Relaxed structures from a DFT study of the fcc Cu(111) / D022 Al3V(112) junction

They can include metastable forms and reference structures, such as a clean host or a free molecule. Learned potentials proposed many of the starting structures, and made any amorphous part.

The stack (60 Al, 94 Cu and 20 V atoms), relaxed in r2SCAN under constraints:
174
Lattice="11.0784 0 0 -5.2737 9.4308 0 0 0 33" pbc="T T F"
Cu 9.585 0.373 6.5
Cu 5.226 0.869 6.5
Cu 0.867 1.365 6.5
Cu 7.586 1.862 6.5
Cu 3.227 2.358 6.5
Cu -1.132 2.854 6.5
Cu 5.587 3.351 6.5
Cu 1.228 3.847 6.5
Cu 7.947 4.344 6.5
Cu 3.588 4.84 6.5
Cu -0.771 5.336 6.5
Cu 5.949 5.833 6.5
Cu 1.589 6.329 6.5
Cu -2.77 6.825 6.5
Cu 3.95 7.322 6.5
Cu -0.409 7.818 6.5
Cu 6.31 8.314 6.5
Cu 1.951 8.811 6.5
Cu -2.408 9.307 6.5
Cu 1.421 0 8.569
Cu 8.14 0.497 8.569
Cu 3.781 0.993 8.569
Cu -0.578 1.489 8.569
Cu 6.141 1.986 8.569
Cu 1.782 2.482 8.569
Cu 8.501 2.978 8.569
Cu 4.142 3.475 8.569
Cu -0.217 3.971 8.569
Cu 6.502 4.468 8.569
Cu 2.143 4.964 8.569
Cu -2.216 5.46 8.569
Cu 4.504 5.957 8.569
Cu 0.145 6.453 8.569
Cu 6.864 6.949 8.569
Cu 2.505 7.446 8.569
Cu -1.854 7.942 8.569
Cu 4.865 8.438 8.569
Cu 0.506 8.935 8.569
Cu -0.024 0.135 10.629
Cu 2.327 1.12 10.624
Cu 9.059 1.629 10.632
Cu 4.701 2.121 10.631
Cu 0.33 2.626 10.647
Cu 7.069 3.102 10.631
Cu 2.704 3.607 10.629
Cu -1.666 4.113 10.631
Cu 5.062 4.605 10.638
Cu 0.714 5.096 10.621
Cu 7.422 5.591 10.636
Cu 3.067 6.081 10.639
Cu -1.29 6.591 10.632
Cu 5.429 7.078 10.623
Cu 1.071 7.577 10.636
Cu -3.281 8.072 10.628
Cu 3.423 8.561 10.632
Cu -0.932 9.078 10.622
Cu 6.71 0.634 10.659
Cu 9.589 0.273 12.674
Cu 5.27 0.786 12.714
Cu 0.865 1.287 12.698
Cu 3.243 2.221 12.674
Cu -1.136 2.781 12.723
Cu 5.643 3.241 12.674
Cu 1.289 3.748 12.711
Cu 7.956 4.219 12.72
Cu 3.632 4.707 12.727
Cu -0.716 5.229 12.666
Cu 5.991 5.732 12.722
Cu 1.643 6.211 12.713
Cu -2.73 6.696 12.699
Cu 3.992 7.191 12.692
Cu -0.382 7.746 12.684
Cu 6.369 8.204 12.667
Cu 1.977 8.699 12.716
Cu -2.383 9.199 12.702
Cu 7.614 1.763 12.771
Cu 1.407 0.014 14.744
Cu 4.261 3.188 14.686
Cu -2.136 5.256 14.737
Cu 0.141 6.396 14.692
Cu 4.955 8.337 14.663
Cu 8.093 0.372 14.813
Cu 3.863 0.808 14.772
Cu -0.662 1.421 14.756
Cu 1.862 2.372 14.841
Cu -0.051 3.894 14.782
Cu 6.473 4.335 14.815
Cu 4.546 5.807 14.805
Cu 6.932 6.846 14.826
Cu 2.573 7.36 14.796
Cu -1.918 7.794 14.777
Cu 0.541 8.841 14.809
Cu 8.489 2.877 14.909
Cu 2.248 4.883 14.864
Al 5.814 1.42 16.486
Al 2.932 1.373 16.944
Al -1.151 3.691 16.923
Al 5.901 6.004 16.925
Al 3.128 6.077 16.904
Al -3.71 8.37 16.883
Al -0.908 8.407 16.908
Al 8.544 1.334 16.978
V 0.272 1.352 17.033
Al 1.635 3.667 16.957
Al 7.197 3.71 17.013
V 4.478 3.771 17.017
Al 0.341 6.038 17.02
V -2.369 6.095 17.033
Al 4.499 8.449 16.996
V 1.838 8.456 17.037
Al 4.255 2.045 19.12
V 6.993 2.046 19.149
V -2.483 9.124 19.148
Al 0.28 9.156 19.132
Al 1.478 2.048 19.199
Al 9.776 2.049 19.188
V 0.14 4.403 19.181
Al 2.911 4.412 19.168
Al 5.687 4.407 19.198
Al 8.46 4.41 19.193
Al -1.16 6.784 19.199
Al 1.607 6.772 19.192
V 4.367 6.768 19.17
Al 7.135 6.769 19.167
Al 3.042 9.135 19.212
Al 5.83 9.113 19.171
Al 1.243 0.386 21.413
Al 4.019 0.387 21.392
Al 6.779 0.375 21.409
V 9.556 0.382 21.414
Al -0.071 2.733 21.418
V 2.698 2.74 21.41
Al 5.456 2.742 21.402
Al 8.231 2.738 21.408
Al -1.395 5.103 21.419
Al 1.383 5.098 21.41
Al 4.148 5.091 21.413
V 6.917 5.098 21.413
Al -2.708 7.451 21.411
V 0.061 7.457 21.413
Al 2.827 7.46 21.421
Al 5.603 7.455 21.407
Al -0.295 1.068 23.648
Al 2.476 1.066 23.648
V 5.245 1.068 23.648
Al 8.013 1.071 23.648
V -1.613 3.426 23.648
Al 1.155 3.429 23.648
Al 3.926 3.426 23.648
Al 6.697 3.423 23.648
Al -2.932 5.784 23.648
Al -0.16 5.781 23.648
V 2.608 5.784 23.648
Al 5.376 5.787 23.648
V -4.25 8.142 23.648
Al -1.482 8.144 23.648
Al 1.289 8.142 23.648
Al 4.06 8.139 23.648
V 0.944 1.76 25.877
Al 3.712 1.763 25.877
Al 6.483 1.76 25.877
Al 9.254 1.758 25.877
Al -0.375 4.118 25.877
Al 2.397 4.115 25.877
V 5.165 4.118 25.877
Al 7.933 4.121 25.877
V -1.693 6.476 25.877
Al 1.075 6.479 25.877
Al 3.846 6.476 25.877
Al 6.617 6.473 25.877
Al -3.011 8.833 25.877
Al -0.24 8.831 25.877
V 2.528 8.833 25.877
Al 5.296 8.836 25.877

The stack (60 Al, 93 Cu and 20 V atoms), relaxed in r2SCAN under constraints:
173
Lattice="11.0784 0 0 -5.2737 9.4308 0 0 0 33" pbc="T T F"
Cu 9.585 0.373 6.5
Cu 5.226 0.869 6.5
Cu 0.867 1.365 6.5
Cu 7.586 1.862 6.5
Cu 3.227 2.358 6.5
Cu -1.132 2.854 6.5
Cu 5.587 3.351 6.5
Cu 1.228 3.847 6.5
Cu 7.947 4.344 6.5
Cu 3.588 4.84 6.5
Cu -0.771 5.336 6.5
Cu 5.949 5.833 6.5
Cu 1.589 6.329 6.5
Cu -2.77 6.825 6.5
Cu 3.95 7.322 6.5
Cu -0.409 7.818 6.5
Cu 6.31 8.314 6.5
Cu 1.951 8.811 6.5
Cu -2.408 9.307 6.5
Cu 1.421 0 8.569
Cu 8.14 0.497 8.569
Cu 3.781 0.993 8.569
Cu -0.578 1.489 8.569
Cu 6.141 1.986 8.569
Cu 1.782 2.482 8.569
Cu 8.501 2.978 8.569
Cu 4.142 3.475 8.569
Cu -0.217 3.971 8.569
Cu 6.502 4.468 8.569
Cu 2.143 4.964 8.569
Cu -2.216 5.46 8.569
Cu 4.504 5.957 8.569
Cu 0.145 6.453 8.569
Cu 6.864 6.949 8.569
Cu 2.505 7.446 8.569
Cu -1.854 7.942 8.569
Cu 4.865 8.438 8.569
Cu 0.506 8.935 8.569
Cu -0.015 0.135 10.637
Cu 6.695 0.621 10.629
Cu 2.338 1.126 10.642
Cu 9.051 1.623 10.641
Cu 4.693 2.128 10.649
Cu 0.327 2.604 10.638
Cu 7.05 3.102 10.644
Cu 2.695 3.606 10.627
Cu -1.665 4.098 10.642
Cu 5.065 4.59 10.634
Cu 0.707 5.091 10.619
Cu 7.422 5.581 10.628
Cu 3.083 6.092 10.618
Cu -1.294 6.573 10.62
Cu 5.431 7.084 10.627
Cu 1.078 7.572 10.619
Cu -3.279 8.07 10.625
Cu 3.427 8.569 10.636
Cu -0.932 9.072 10.62
Cu -0.368 7.707 12.64
Cu 9.625 0.276 12.693
Cu 5.246 0.789 12.692
Cu 0.872 1.246 12.744
Cu 7.59 1.729 12.713
Cu 3.243 2.274 12.73
Cu -1.113 2.725 12.729
Cu 1.233 3.71 12.687
Cu 7.965 4.2 12.723
Cu 3.617 4.711 12.666
Cu -0.718 5.207 12.699
Cu 5.964 5.721 12.687
Cu 1.662 6.197 12.666
Cu -2.737 6.667 12.673
Cu 4.002 7.229 12.719
Cu 6.381 8.205 12.678
Cu 1.969 8.684 12.705
Cu -2.36 9.208 12.7
Cu 5.59 3.249 12.776
Cu 8.218 0.292 14.747
Cu 2.187 4.718 14.717
Cu 4.412 5.751 14.721
Cu 0.286 6.415 14.677
Cu -1.837 7.732 14.669
Cu 5.046 8.447 14.723
Cu 3.821 0.989 14.776
Cu 1.786 2.342 14.779
Cu 8.533 2.752 14.788
Cu -0.198 3.771 14.809
Cu 6.532 4.448 14.781
Cu -2.092 5.258 14.782
Cu 6.91 6.82 14.766
Cu 2.557 7.348 14.796
Cu 0.457 8.91 14.753
Cu -3.749 9.366 14.788
Cu 6.193 1.96 14.851
V -0.394 1.152 16.83
V 3.877 3.489 16.843
Al 2.6 5.882 16.81
Al -4.362 8.221 16.824
Al 3.918 8.297 16.842
Al 5.185 1.111 16.868
Al 2.41 1.182 16.86
Al 7.973 1.217 16.912
Al 1.179 3.529 16.856
Al 6.67 3.502 16.941
Al -1.631 3.571 16.872
Al 5.445 5.836 16.867
Al -0.255 5.896 16.925
V -3.018 5.881 17.009
Al -1.481 8.244 16.951
V 1.208 8.175 16.999
Al 1.171 0.462 19.079
V 3.94 0.463 19.116
Al 6.721 0.463 19.117
Al 9.492 0.471 19.084
Al -0.131 2.825 19.08
Al 2.639 2.822 19.082
Al 5.39 2.811 19.109
V 8.17 2.829 19.12
Al -1.467 5.178 19.14
V 1.316 5.173 19.089
Al 4.084 5.177 19.073
Al -2.795 7.548 19.119
Al 2.767 7.524 19.104
V 5.52 7.533 19.09
Al 6.842 5.174 19.152
Al -0.011 7.527 19.158
V 1.397 2.132 21.322
Al 4.158 2.137 21.342
Al 6.933 2.129 21.346
Al 9.714 2.128 21.334
Al 0.082 4.486 21.341
Al 2.854 4.483 21.329
V 5.611 4.486 21.342
Al 4.297 6.845 21.335
Al -2.567 9.206 21.343
V 2.987 9.207 21.334
Al 5.746 9.213 21.332
Al 8.385 4.492 21.36
V -1.242 6.847 21.355
Al 7.069 6.844 21.353
Al 1.534 6.851 21.351
Al 0.215 9.204 21.354
Al 0.166 1.445 23.58
Al 2.937 1.442 23.58
V 5.705 1.445 23.58
Al 8.473 1.447 23.58
V -1.152 3.802 23.58
Al 1.616 3.805 23.58
Al 4.387 3.802 23.58
Al 7.158 3.799 23.58
Al -2.471 6.16 23.58
Al 0.3 6.157 23.58
V 3.068 6.16 23.58
Al 5.836 6.163 23.58
V -3.789 8.518 23.58
Al -1.021 8.52 23.58
Al 1.75 8.518 23.58
Al 4.521 8.515 23.58
Al 7.238 0.75 25.808
Al 1.695 0.755 25.808
Al 4.467 0.753 25.808
V 10.006 0.753 25.808
Al 0.38 3.108 25.808
V 3.148 3.11 25.808
Al 5.916 3.113 25.808
Al 8.687 3.11 25.808
Al -0.941 5.471 25.808
Al 1.83 5.468 25.808
Al 4.601 5.465 25.808
V 7.369 5.468 25.808
Al -2.257 7.823 25.808
V 0.511 7.826 25.808
Al 3.279 7.829 25.808
Al 6.05 7.826 25.808

The stack (60 Al, 92 Cu and 20 V atoms), relaxed in r2SCAN under constraints:
172
Lattice="11.0784 0 0 -5.2737 9.4308 0 0 0 33" pbc="T T F"
Cu 9.585 0.373 6.5
Cu 5.226 0.869 6.5
Cu 0.867 1.365 6.5
Cu 7.586 1.862 6.5
Cu 3.227 2.358 6.5
Cu -1.132 2.854 6.5
Cu 5.587 3.351 6.5
Cu 1.228 3.847 6.5
Cu 7.947 4.344 6.5
Cu 3.588 4.84 6.5
Cu -0.771 5.336 6.5
Cu 5.949 5.833 6.5
Cu 1.589 6.329 6.5
Cu -2.77 6.825 6.5
Cu 3.95 7.322 6.5
Cu -0.409 7.818 6.5
Cu 6.31 8.314 6.5
Cu 1.951 8.811 6.5
Cu -2.408 9.307 6.5
Cu 1.421 0 8.569
Cu 8.14 0.497 8.569
Cu 3.781 0.993 8.569
Cu -0.578 1.489 8.569
Cu 6.141 1.986 8.569
Cu 1.782 2.482 8.569
Cu 8.501 2.978 8.569
Cu 4.142 3.475 8.569
Cu -0.217 3.971 8.569
Cu 6.502 4.468 8.569
Cu 2.143 4.964 8.569
Cu -2.216 5.46 8.569
Cu 4.504 5.957 8.569
Cu 0.145 6.453 8.569
Cu 6.864 6.949 8.569
Cu 2.505 7.446 8.569
Cu -1.854 7.942 8.569
Cu 4.865 8.438 8.569
Cu 0.506 8.935 8.569
Cu -0.032 0.119 10.64
Cu 6.692 0.621 10.643
Cu 2.331 1.114 10.607
Cu 9.065 1.63 10.634
Cu 4.679 2.119 10.63
Cu 0.352 2.6 10.638
Cu 7.043 3.079 10.601
Cu 2.693 3.629 10.647
Cu -1.654 4.111 10.615
Cu 5.072 4.589 10.646
Cu 0.682 5.08 10.627
Cu 7.416 5.599 10.632
Cu 3.079 6.084 10.615
Cu 5.425 7.079 10.624
Cu 1.069 7.56 10.631
Cu -3.299 8.064 10.634
Cu 3.408 8.585 10.626
Cu -0.913 9.061 10.616
Cu -1.307 6.588 10.655
Cu 7.922 4.176 12.59
Cu 1.661 6.125 12.644
Cu 3.963 7.28 12.639
Cu -2.313 9.191 12.628
Cu 9.598 0.279 12.726
Cu 5.232 0.81 12.707
Cu 0.865 1.174 12.717
Cu 7.664 1.719 12.718
Cu 3.161 2.258 12.657
Cu -1.071 2.804 12.677
Cu 5.615 3.191 12.73
Cu 3.699 4.75 12.737
Cu -0.779 5.257 12.748
Cu 5.963 5.729 12.734
Cu -0.352 7.69 12.727
Cu 6.357 8.175 12.728
Cu 1.898 8.659 12.725
Cu 1.231 3.725 12.754
Cu -2.76 6.692 12.759
Cu 9.394 1.975 14.805
Cu 1.398 2.137 14.828
Cu 4.087 2.086 14.815
Cu -0.141 4.204 14.846
Cu 2.546 4.432 14.803
Cu 5.419 4.425 14.827
Cu 8.352 4.599 14.841
Cu -1.398 6.817 14.822
Cu 6.876 6.779 14.809
Cu 1.343 6.958 14.821
Cu 0.04 9.09 14.814
Cu 2.899 9.157 14.829
Cu 5.565 9.228 14.808
Cu 6.623 2.041 14.853
Cu 4.077 6.574 14.878
Cu -2.927 9.12 14.892
Al 2.631 1.335 16.845
Al 5.357 1.281 16.831
Al -1.512 3.634 16.814
Al 6.854 3.706 16.805
Al -0.028 6.042 16.808
Al 2.689 6.011 16.812
Al -4.164 8.359 16.834
Al -1.331 8.366 16.838
Al 4.196 8.39 16.827
V -0.185 1.301 16.931
Al 8.152 1.281 16.856
Al 1.314 3.642 16.871
V 4.032 3.661 16.936
Al 5.548 5.999 16.857
V -2.819 6.028 16.967
V 1.397 8.376 16.965
Al 1.368 0.612 19.083
V 4.136 0.613 19.099
Al 6.899 0.615 19.097
Al 9.66 0.603 19.096
Al 0.04 2.971 19.09
Al 2.81 2.966 19.105
Al 5.594 2.97 19.072
V 8.356 2.971 19.096
Al -1.266 5.323 19.079
V 1.497 5.328 19.095
Al 4.261 5.333 19.085
Al 7.026 5.319 19.108
Al -2.594 7.692 19.091
Al 0.16 7.674 19.101
Al 2.952 7.681 19.084
V 5.717 7.685 19.101
Al -1.178 2.278 21.331
V 1.589 2.284 21.331
Al 4.359 2.291 21.326
Al 7.122 2.282 21.326
Al -2.499 4.648 21.329
Al 0.265 4.639 21.326
Al 3.044 4.637 21.331
V 5.809 4.641 21.332
Al -3.813 6.994 21.333
V -1.047 7 21.334
Al 1.719 7.006 21.329
Al 4.485 6.996 21.327
Al -5.138 9.363 21.328
Al -2.373 9.355 21.327
Al 0.406 9.351 21.334
V 3.174 9.358 21.332
Al 0.361 1.598 23.568
Al 3.132 1.595 23.568
V 5.9 1.598 23.568
Al 8.668 1.601 23.568
V -0.958 3.955 23.568
Al 1.81 3.958 23.568
Al 4.582 3.955 23.568
Al 7.353 3.953 23.568
Al -2.276 6.313 23.568
Al 0.495 6.31 23.568
V 3.263 6.313 23.568
Al 6.031 6.316 23.568
V -3.594 8.671 23.568
Al -0.826 8.674 23.568
Al 1.945 8.671 23.568
Al 4.716 8.668 23.568
Al 1.89 0.909 25.796
Al 4.662 0.906 25.796
Al 7.433 0.903 25.796
V 10.201 0.906 25.796
Al 0.575 3.261 25.796
V 3.343 3.264 25.796
Al 6.111 3.266 25.796
Al 8.882 3.264 25.796
Al -0.747 5.624 25.796
Al 2.025 5.621 25.796
Al 4.796 5.618 25.796
V 7.564 5.621 25.796
Al -2.062 7.976 25.796
V 0.706 7.979 25.796
Al 3.474 7.982 25.796
Al 6.245 7.979 25.796

The stack (60 Al, 95 Cu and 20 V atoms, net moment 3 μB), relaxed in r2SCAN under constraints:
175
Lattice="11.0784 0 0 -5.2737 9.4308 0 0 0 33" pbc="T T F"
Cu 9.585 0.373 6.5
Cu 5.226 0.869 6.5
Cu 0.867 1.365 6.5
Cu 7.586 1.862 6.5
Cu 3.227 2.358 6.5
Cu -1.132 2.854 6.5
Cu 5.587 3.351 6.5
Cu 1.228 3.847 6.5
Cu 7.947 4.344 6.5
Cu 3.588 4.84 6.5
Cu -0.771 5.336 6.5
Cu 5.949 5.833 6.5
Cu 1.589 6.329 6.5
Cu -2.77 6.825 6.5
Cu 3.95 7.322 6.5
Cu -0.409 7.818 6.5
Cu 6.31 8.314 6.5
Cu 1.951 8.811 6.5
Cu -2.408 9.307 6.5
Cu 1.421 0 8.569
Cu 8.14 0.497 8.569
Cu 3.781 0.993 8.569
Cu -0.578 1.489 8.569
Cu 6.141 1.986 8.569
Cu 1.782 2.482 8.569
Cu 8.501 2.978 8.569
Cu 4.142 3.475 8.569
Cu -0.217 3.971 8.569
Cu 6.502 4.468 8.569
Cu 2.143 4.964 8.569
Cu -2.216 5.46 8.569
Cu 4.504 5.957 8.569
Cu 0.145 6.453 8.569
Cu 6.864 6.949 8.569
Cu 2.505 7.446 8.569
Cu -1.854 7.942 8.569
Cu 4.865 8.438 8.569
Cu 0.506 8.935 8.569
Cu -0.015 0.129 10.629
Cu 6.698 0.626 10.643
Cu 2.337 1.117 10.62
Cu 9.056 1.625 10.631
Cu 4.699 2.124 10.632
Cu 0.335 2.612 10.628
Cu 7.072 3.104 10.627
Cu 2.691 3.608 10.626
Cu -1.662 4.117 10.632
Cu 5.064 4.597 10.624
Cu 0.705 5.097 10.633
Cu 7.415 5.589 10.635
Cu 3.071 6.092 10.626
Cu -1.295 6.584 10.628
Cu 5.419 7.084 10.639
Cu 1.072 7.577 10.635
Cu -3.286 8.07 10.628
Cu 3.416 8.564 10.632
Cu -0.933 9.075 10.633
Cu 9.613 0.252 12.656
Cu 5.251 0.788 12.717
Cu 0.898 1.254 12.696
Cu 7.614 1.733 12.724
Cu 3.228 2.235 12.672
Cu -1.122 2.781 12.681
Cu 5.657 3.243 12.68
Cu 1.233 3.722 12.709
Cu 7.966 4.229 12.722
Cu 3.613 4.72 12.665
Cu -0.722 5.234 12.714
Cu 5.956 5.726 12.706
Cu 1.648 6.208 12.7
Cu -2.747 6.682 12.686
Cu 3.974 7.22 12.731
Cu -0.378 7.72 12.667
Cu 6.37 8.199 12.696
Cu 1.964 8.688 12.733
Cu -2.382 9.198 12.708
Cu 4.228 3.318 14.636
Cu -0.59 1.441 14.654
Cu 0.245 6.423 14.725
Cu -1.881 7.77 14.692
Cu 8.224 0.301 14.778
Cu 3.795 0.888 14.815
Cu 1.818 2.355 14.836
Cu 8.471 2.833 14.817
Cu 6.51 4.424 14.818
Cu 2.159 4.762 14.772
Cu -2.12 5.295 14.793
Cu 4.416 5.816 14.774
Cu 6.9 6.796 14.804
Cu 5.005 8.36 14.756
Cu 0.473 8.879 14.797
Cu -3.81 9.366 14.835
Cu 6.225 1.891 14.887
Cu -0.186 3.868 14.874
Cu 2.532 7.345 14.859
Al 5.187 1.073 16.929
Al -1.596 3.48 16.943
Al 2.621 5.837 16.907
Al 5.447 5.775 16.946
Al -4.327 8.151 16.896
Al 3.95 8.229 16.927
V -0.355 1.055 17.036
Al 2.414 1.122 16.951
Al 7.993 1.15 16.993
V 3.854 3.437 17.029
Al 6.682 3.44 16.997
Al 1.185 3.472 16.96
Al -0.22 5.815 16.982
Al -1.456 8.174 16.997
V -3.002 5.8 17.07
V 1.227 8.132 17.075
Al 1.198 0.391 19.186
V 3.967 0.399 19.193
Al 6.734 0.408 19.203
Al 9.497 0.397 19.211
Al -0.112 2.763 19.191
Al 2.641 2.755 19.206
Al 5.415 2.753 19.199
V 8.197 2.765 19.201
Al -1.441 5.113 19.215
V 1.336 5.124 19.184
Al 4.103 5.124 19.178
Al 6.862 5.108 19.232
Al -2.768 7.483 19.195
Al 0.004 7.464 19.239
Al 2.785 7.466 19.2
V 5.546 7.473 19.176
V 1.417 2.07 21.425
Al 4.182 2.078 21.438
Al 6.954 2.07 21.438
Al 9.734 2.065 21.435
Al 0.101 4.427 21.437
Al 2.876 4.422 21.431
V 5.635 4.427 21.43
Al 8.405 4.435 21.446
V -1.222 6.785 21.435
Al 1.55 6.793 21.442
Al 4.319 6.785 21.432
Al 7.094 6.78 21.44
Al -2.543 9.144 21.434
Al 0.237 9.138 21.443
V 3.002 9.144 21.428
Al 5.768 9.152 21.435
Al 0.183 1.381 23.674
Al 2.954 1.378 23.674
V 5.722 1.381 23.674
Al 8.49 1.384 23.674
V -1.136 3.739 23.674
Al 1.632 3.742 23.674
Al 4.403 3.739 23.674
Al 7.174 3.736 23.674
Al -2.454 6.097 23.674
Al 0.317 6.094 23.674
V 3.085 6.097 23.674
Al 5.853 6.099 23.674
V -3.773 8.454 23.674
Al -1.005 8.457 23.674
Al 1.766 8.454 23.674
Al 4.538 8.452 23.674
Al 1.712 0.692 25.902
Al 4.483 0.689 25.902
Al 7.254 0.687 25.902
V 10.022 0.689 25.902
Al 0.397 3.044 25.902
V 3.165 3.047 25.902
Al 5.933 3.05 25.902
Al 8.704 3.047 25.902
Al -0.925 5.408 25.902
Al 1.846 5.405 25.902
Al 4.617 5.402 25.902
V 7.385 5.405 25.902
Al -2.24 7.76 25.902
V 0.528 7.762 25.902
Al 3.296 7.765 25.902
Al 6.067 7.762 25.902

One of the parted halves (95 Cu atoms), relaxed in r2SCAN with the first 38 atoms held:
95
Lattice="11.0784 0 0 -5.2737 9.4308 0 0 0 33" pbc="T T F"
Cu 9.585 0.373 6.5
Cu 5.226 0.869 6.5
Cu 0.867 1.365 6.5
Cu 7.586 1.862 6.5
Cu 3.227 2.358 6.5
Cu -1.132 2.854 6.5
Cu 5.587 3.351 6.5
Cu 1.228 3.847 6.5
Cu 7.947 4.344 6.5
Cu 3.588 4.84 6.5
Cu -0.771 5.336 6.5
Cu 5.949 5.833 6.5
Cu 1.589 6.329 6.5
Cu -2.77 6.825 6.5
Cu 3.95 7.322 6.5
Cu -0.409 7.818 6.5
Cu 6.31 8.314 6.5
Cu 1.951 8.811 6.5
Cu -2.408 9.307 6.5
Cu 1.421 0 8.569
Cu 8.14 0.497 8.569
Cu 3.781 0.993 8.569
Cu -0.578 1.489 8.569
Cu 6.141 1.986 8.569
Cu 1.782 2.482 8.569
Cu 8.501 2.978 8.569
Cu 4.142 3.475 8.569
Cu -0.217 3.971 8.569
Cu 6.502 4.468 8.569
Cu 2.143 4.964 8.569
Cu -2.216 5.46 8.569
Cu 4.504 5.957 8.569
Cu 0.145 6.453 8.569
Cu 6.864 6.949 8.569
Cu 2.505 7.446 8.569
Cu -1.854 7.942 8.569
Cu 4.865 8.438 8.569
Cu 0.506 8.935 8.569
Cu -0.028 0.127 10.631
Cu 6.691 0.623 10.631
Cu 2.332 1.12 10.631
Cu 9.051 1.616 10.631
Cu 4.692 2.113 10.631
Cu 0.333 2.609 10.631
Cu 7.052 3.105 10.631
Cu 2.693 3.602 10.631
Cu -1.666 4.098 10.631
Cu 5.054 4.594 10.631
Cu 0.695 5.091 10.631
Cu 7.414 5.587 10.631
Cu 3.055 6.083 10.631
Cu -1.304 6.58 10.631
Cu 5.415 7.076 10.631
Cu 1.056 7.573 10.631
Cu -3.303 8.069 10.631
Cu 3.416 8.565 10.631
Cu -0.943 9.062 10.631
Cu 9.601 0.254 12.694
Cu 5.242 0.751 12.694
Cu 0.883 1.247 12.694
Cu 7.603 1.743 12.694
Cu 3.243 2.24 12.694
Cu -1.116 2.736 12.694
Cu 5.604 3.232 12.694
Cu 1.245 3.729 12.694
Cu 7.964 4.225 12.694
Cu 3.605 4.721 12.694
Cu -0.754 5.218 12.694
Cu 5.965 5.714 12.694
Cu 1.606 6.211 12.694
Cu -2.753 6.707 12.694
Cu 3.966 7.203 12.694
Cu -0.393 7.7 12.694
Cu 6.326 8.196 12.694
Cu 1.967 8.692 12.694
Cu -2.392 9.189 12.694
Cu 8.155 0.376 14.74
Cu 3.795 0.872 14.74
Cu -0.564 1.368 14.74
Cu 6.156 1.865 14.74
Cu 1.797 2.361 14.74
Cu 8.516 2.858 14.74
Cu 4.157 3.354 14.74
Cu -0.202 3.85 14.74
Cu 6.517 4.347 14.74
Cu 2.158 4.843 14.74
Cu -2.201 5.339 14.74
Cu 4.518 5.836 14.74
Cu 0.159 6.332 14.74
Cu 6.879 6.828 14.74
Cu 2.52 7.325 14.74
Cu -1.84 7.821 14.74
Cu 4.88 8.317 14.74
Cu 0.521 8.814 14.74
Cu -3.838 9.31 14.74

One of the parted halves (60 Al and 20 V atoms), relaxed in r2SCAN with the first 32 atoms held:
80
Lattice="11.0784 0 0 -5.2737 9.4308 0 0 0 33" pbc="T T F"
Al 0.183 1.381 23.674
Al 2.954 1.378 23.674
V 5.722 1.381 23.674
Al 8.49 1.384 23.674
V -1.136 3.739 23.674
Al 1.632 3.742 23.674
Al 4.403 3.739 23.674
Al 7.174 3.736 23.674
Al -2.454 6.097 23.674
Al 0.317 6.094 23.674
V 3.085 6.097 23.674
Al 5.853 6.099 23.674
V -3.773 8.454 23.674
Al -1.005 8.457 23.674
Al 1.766 8.454 23.674
Al 4.538 8.452 23.674
Al 1.712 0.692 25.902
Al 4.483 0.689 25.902
Al 7.254 0.687 25.902
V 10.022 0.689 25.902
Al 0.397 3.044 25.902
V 3.165 3.047 25.902
Al 5.933 3.05 25.902
Al 8.704 3.047 25.902
Al -0.925 5.408 25.902
Al 1.846 5.405 25.902
Al 4.617 5.402 25.902
V 7.385 5.405 25.902
Al -2.24 7.76 25.902
V 0.528 7.762 25.902
Al 3.296 7.765 25.902
Al 6.067 7.762 25.902
Al 5.224 1.099 16.825
Al -1.634 3.458 16.825
Al 2.587 5.815 16.825
Al -4.271 8.174 16.826
Al 2.44 1.15 16.928
Al 8.026 1.06 16.929
Al 1.169 3.417 16.929
Al 6.66 3.508 16.928
Al 5.39 5.775 16.93
Al -0.197 5.865 16.928
Al -1.468 8.133 16.928
Al 4.023 8.223 16.928
V -0.368 1.072 17.092
V 3.854 3.428 17.091
V -3.004 5.787 17.092
V 1.217 8.144 17.091
Al 1.188 0.382 19.174
V 3.957 0.393 19.205
Al 6.717 0.398 19.174
Al 9.469 0.378 19.223
Al 2.612 2.735 19.223
Al 5.408 2.74 19.174
Al -0.14 2.756 19.174
V 8.177 2.75 19.205
Al -1.449 5.097 19.174
V 1.32 5.108 19.205
Al 4.081 5.114 19.175
Al 6.833 5.094 19.224
Al -2.777 7.472 19.174
Al -0.025 7.451 19.223
Al 2.771 7.455 19.175
V 5.54 7.466 19.205
Al 4.179 2.072 21.433
Al 6.943 2.062 21.427
Al 9.723 2.061 21.434
Al 0.086 4.42 21.427
Al 2.866 4.419 21.434
Al 8.4 4.43 21.434
Al 1.542 6.787 21.433
Al 4.307 6.778 21.427
Al 7.086 6.777 21.434
Al -2.551 9.136 21.427
Al 0.229 9.134 21.434
Al 5.763 9.145 21.433
V 1.409 2.065 21.451
V 5.63 4.423 21.451
V -1.228 6.781 21.451
V 2.993 9.138 21.451
